Relaxed surfaces of VCAg2O2F6 (P-1)

Miller indices refer to the conventional cell with roughly a = 5.5 Å, b = 5.6 Å, c = 6.8 Å, alpha = 87.8°, beta = 97.0°, gamma = 112.0°. A slab's termination, or an adsorbate's site, needn't be the most stable one. Unless it was free, the lattice is the bulk crystal's, which may come from another functional.

A (001) slab (8 Ag, 4 C, 24 F, 8 O and 4 V atoms), relaxed in r2SCAN:
48
Lattice="5.4277 0 0 -1.4305 10.2233 0 0 0 28.4539" pbc="T T F"
O -0.57 4.258 7.292
C -0.685 5.389 7.507
O -0.797 6.535 7.688
F 2.973 4.768 9.532
F -0.435 9.943 9.472
F 3.967 0.43 9.942
F 2.351 7.336 9.945
F 0.432 2.281 9.966
F 0.53 5.443 10.026
Ag -0.564 7.599 10.009
Ag 2.896 2.484 10.076
V 0.166 0.63 10.798
V 2.14 5.725 10.868
F 1.771 0.862 11.698
F 3.756 6.004 11.702
Ag 1.442 8.991 11.653
F 3.908 9.215 11.674
Ag 4.87 3.865 11.754
F 1.933 4.117 11.792
F 4.749 1.533 12.16
F 1.303 6.676 12.195
O 1.686 10.026 14.046
O -0.362 4.954 14.076
C 2.992 0.945 14.211
C -0.485 6.098 14.242
O 2.869 2.089 14.377
O -0.609 7.24 14.408
F 1.205 0.367 16.258
F 3.186 5.511 16.293
F 0.575 2.926 16.661
Ag 3.065 3.178 16.699
F 4.179 1.039 16.752
F 0.737 6.182 16.755
F 2.597 8.051 16.78
Ag -0.364 8.275 16.801
V 0.367 1.318 17.586
V 2.342 6.414 17.656
F 1.977 1.6 18.428
Ag -0.388 4.56 18.376
Ag 1.641 9.667 18.445
F 2.076 4.762 18.487
F 3.968 6.614 18.512
F -1.274 9.931 18.509
F 4.963 2.275 18.922
F 1.513 7.324 18.982
O 3.305 0.51 20.766
C 3.193 1.657 20.946
O 3.078 2.787 21.16

A (1-12) slab (20 Ag, 10 C, 60 F, 20 O and 10 V atoms), relaxed in r2SCAN:
120
Lattice="12.3106 0 0 6.7031 11.6762 0 0 0 27.9504" pbc="T T F"
O 8.712 8.168 7.222
F 0.991 0.542 7.426
F 7.161 0.6 7.385
C 7.703 7.678 7.538
F 11.488 10.994 7.536
F 17.631 10.95 7.624
O 6.702 7.174 7.826
V 6.042 0.105 8.63
F 5.085 1.703 8.607
F 11.238 1.703 8.625
Ag 9.717 10.081 8.636
V 12.187 0.101 8.697
Ag 15.845 10.155 8.764
F 13.592 10.112 8.875
F 7.427 10.108 8.967
Ag 3.081 1.223 9.462
Ag 9.227 1.297 9.487
O 5.889 4.474 9.915
O 12.05 4.533 9.925
F 1.023 0.841 10.016
F 7.179 0.808 9.986
F 11.001 8.352 9.984
F 17.135 8.42 10.009
C 4.835 4.028 10.109
C 10.995 4.082 10.104
F 11.659 11.272 10.076
F 8.528 7.424 10.15
F 14.693 7.435 10.178
F 17.818 11.304 10.156
O 3.774 3.591 10.292
O 9.932 3.643 10.267
Ag 12.868 9.499 11.246
F 9.133 9.753 11.197
F 15.232 9.757 11.238
Ag 6.678 6.529 11.326
Ag 6.726 9.472 11.292
Ag 12.826 6.565 11.396
V 9.776 8.044 11.358
V 15.921 8.042 11.376
F 4.313 6.327 11.525
F 10.434 6.328 11.542
O 2.696 0.911 12.428
O 8.816 0.945 12.412
F 11.032 8.65 12.547
C 1.701 0.345 12.639
C 7.816 0.388 12.627
F 7.844 4.709 12.615
F 13.983 4.703 12.605
F 17.155 8.655 12.571
F 14.699 7.628 12.731
F 8.527 7.667 12.697
F 5.371 3.718 12.786
F 11.499 3.725 12.784
O 7.416 11.452 12.847
O 13.525 11.507 12.837
F 12.11 6.039 13.825
F 5.955 6.059 13.803
Ag 3.565 5.791 13.91
Ag 9.712 5.84 13.95
Ag 3.51 2.863 14.002
Ag 9.662 2.877 14.015
V 12.767 4.332 13.977
V 6.617 4.356 13.979
F 13.425 2.627 14.12
F 7.285 2.648 14.16
O 6.391 8.884 15.075
O 12.513 8.868 15.122
F 4.681 1.04 15.211
F 10.838 1.041 15.224
F 14.037 4.947 15.164
F 7.868 4.978 15.174
F 5.386 3.991 15.336
F 11.553 3.961 15.344
C 5.394 8.328 15.273
C 11.495 8.333 15.283
F 2.211 0.032 15.386
F 8.332 0.081 15.367
O 10.476 7.797 15.441
O 16.699 7.775 15.477
F 2.761 2.36 16.402
F 8.965 2.36 16.452
V 9.604 0.635 16.569
V 3.46 0.65 16.571
Ag 6.563 2.146 16.571
Ag 12.705 2.106 16.582
Ag 13.2 10.874 16.644
F 10.834 10.614 16.723
F 16.935 10.595 16.671
Ag 7.066 10.835 16.67
O 3.286 5.048 17.681
F 10.873 1.203 17.785
F 4.689 1.275 17.761
O 9.442 5.153 17.773
F 14.411 9.096 17.789
F 2.242 0.278 17.944
F 8.382 0.291 17.941
C 14.54 4.596 17.855
C 8.385 4.683 17.885
F 6.03 7.738 17.904
F 8.259 8.951 17.861
O 13.491 4.139 18.046
O 7.338 4.198 18.012
F 12.079 7.916 17.952
Ag 16.185 7.481 18.207
F 6.302 10.199 18.909
F 12.402 10.236 19.069
F 14.157 6.987 19.211
Ag 10.19 7.29 19.167
V 13.251 8.583 19.223
Ag 10.131 10.187 19.184
Ag 16.309 10.206 19.247
V 7.118 8.507 19.25
F 8.003 6.891 19.479
O 12.646 1.345 20.199
C 11.624 0.859 20.438
F 8.366 9.318 20.364
F 14.423 9.354 20.36
F 12.048 7.997 20.476
F 5.886 8.206 20.458
O 10.592 0.388 20.708

A (1-11) slab (12 Ag, 6 C, 36 F, 12 O and 6 V atoms), relaxed in r2SCAN:
72
Lattice="8.8064 0 0 3.6119 11.7688 0 0 0 24.5975" pbc="T T F"
F 8.85 1.056 7.274
F 10.654 6.941 7.276
F 2.298 4.323 7.768
F 4.106 10.206 7.767
F 8.701 5.347 8.109
F 10.509 11.231 8.107
O 4.191 0.992 8.324
O 5.993 6.872 8.324
V 10.431 5.823 8.599
V 12.239 11.706 8.597
C 6.024 5.762 8.662
C 7.832 11.651 8.661
Ag 8.282 3.361 9.023
O 6.052 4.645 8.983
Ag 10.087 9.246 9.024
O 7.86 10.534 8.982
Ag 2.252 2.486 9.128
Ag 4.059 8.37 9.128
F 1.533 0.298 9.317
F 3.337 6.183 9.319
F 7.945 1.326 9.698
F 9.748 7.211 9.699
F 10.195 4.752 10.125
F 12.003 10.636 10.124
F 3.892 3.232 10.878
F 5.698 9.115 10.877
F 3.913 0.589 11.344
F 5.717 6.472 11.344
F 1.738 1.993 11.654
Ag 3.081 5.485 11.735
F 3.543 7.878 11.656
Ag 4.888 11.369 11.733
O 7.684 3.176 11.884
O 9.49 9.061 11.884
V 3.45 2.104 12.299
C 7.853 2.104 12.299
V 5.256 7.989 12.299
C 9.659 7.989 12.299
O 8.023 1.032 12.714
O 9.828 6.916 12.714
F 5.162 2.215 12.943
Ag 5.624 4.608 12.865
F 6.969 8.099 12.942
Ag 7.431 10.492 12.863
F 2.987 3.62 13.254
F 4.795 9.505 13.253
F 3.008 0.976 13.719
F 4.814 6.862 13.72
F 7.316 5.341 14.474
F 9.124 11.225 14.472
F 7.762 2.882 14.9
F 9.57 8.766 14.898
F 5.367 3.91 15.281
F 7.175 9.794 15.279
Ag 4.648 1.722 15.469
Ag 6.453 7.607 15.47
Ag 7.425 0.848 15.575
O 2.652 5.443 15.616
Ag 9.231 6.731 15.574
O 4.46 11.332 15.614
C 2.679 4.326 15.936
C 4.488 10.215 15.936
V 7.079 4.271 16
V 8.887 10.154 15.998
O 2.709 3.216 16.273
O 4.518 9.105 16.273
F 8.81 4.746 16.491
F 10.618 10.63 16.489
F 6.406 5.771 16.831
F 8.213 11.654 16.83
F 6.856 3.153 17.324
F 8.664 9.036 17.322

A (-111) slab (12 Ag, 6 C, 36 F, 12 O and 6 V atoms), relaxed in r2SCAN:
72
Lattice="8.5944 0 0 3.633 11.2666 0 0 0 25.7471" pbc="T T F"
F 2.054 2.519 7.304
F 8.176 8.15 7.308
Ag 1.993 0.434 8.027
F 2.574 5.033 7.987
Ag 8.101 6.065 8.034
F 8.691 10.665 7.99
F 8.734 4.012 8.298
F 6.255 9.647 8.287
O 5.917 4.519 8.467
O 3.435 10.149 8.464
V 1.917 3.636 8.782
V 8.03 9.269 8.783
C 6.13 3.58 9.115
C 3.65 9.213 9.115
F 3.542 3.033 9.448
F 9.651 8.667 9.459
F 1.158 2.109 9.645
F 7.264 7.744 9.645
O 6.357 2.639 9.759
O 3.879 8.273 9.761
F 1.588 4.491 10.421
F 7.69 10.127 10.419
Ag 3.336 1.042 10.576
Ag 9.448 6.669 10.574
F 7.446 5.059 11.107
F 4.949 10.701 11.108
Ag 8.363 2.791 11.437
Ag 5.884 8.429 11.442
O 5.1 0.908 12.406
O 2.62 6.542 12.406
F 8.046 0.595 12.491
F 1.816 1.589 12.514
F 5.57 6.215 12.476
F 7.926 7.223 12.513
C 2.93 5.525 12.874
V 7.227 5.525 12.874
V 4.747 11.158 12.874
C 9.044 11.158 12.874
F 6.529 3.827 13.234
F 4.045 9.462 13.233
O 3.241 4.508 13.341
F 8.885 4.835 13.271
O 9.355 10.142 13.342
F 6.409 10.456 13.256
Ag 8.571 2.621 14.305
Ag 6.092 8.259 14.31
F 0.911 0.349 14.639
F 7.009 5.991 14.641
Ag 5.007 4.381 15.173
Ag 11.119 10.009 15.171
F 6.765 0.924 15.328
F 4.273 6.559 15.326
O 1.981 2.777 15.986
O 8.098 8.411 15.988
F 7.191 3.306 16.103
F 4.702 8.942 16.102
F 4.804 2.383 16.288
F 10.913 8.017 16.299
C 2.211 1.838 16.632
C 8.325 7.47 16.632
V 6.425 1.782 16.964
V 3.943 7.415 16.965
O 2.426 0.902 17.283
O 8.538 6.532 17.281
F 5.721 7.038 17.449
F 8.2 1.404 17.46
Ag 6.354 4.985 17.713
Ag 3.868 10.617 17.72
F 5.764 0.385 17.757
F 3.287 6.017 17.76
F 6.279 2.901 18.439
F 3.807 8.532 18.443
